Relaxed crystal structures

(C5H5NBr)(BF4) (C2/c), relaxed in r2SCAN:
{"group": "C2/c", "cell": {"a": 5.27, "b": 22.84, "c": 7.258, "beta": 108.6}, "sites": [["C", "4e", 0, 0.185, 0.25], ["C", "8f", 0.1295, 0.0947, 0.1448], ["C", "8f", 0.1327, 0.1549, 0.1415], ["H", "4e", 0, 0.0221, 0.25], ["H", "8f", 0.2276, 0.0681, 0.065], ["H", "8f", 0.2369, 0.177, 0.0553], ["B", "4e", 0, 0.4301, 0.25], ["N", "4e", 0, 0.0667, 0.25], ["Br", "4e", 0, 0.2673, 0.25], ["F", "8f", 0.0061, 0.3948, 0.4088], ["F", "8f", 0.2296, 0.4658, 0.2992]]}

ScAlCO (R-3m), relaxed in PBE0:
{"group": "R-3m", "cell": {"a": 3.264, "c": 30.024}, "sites": [["Sc", "3a", 0, 0, 0], ["Sc", "3b", 0, 0, 0.5], ["Al", "6c", 0, 0, 0.239], ["C", "6c", 0, 0, 0.1182], ["O", "6c", 0, 0, 0.3003]]}
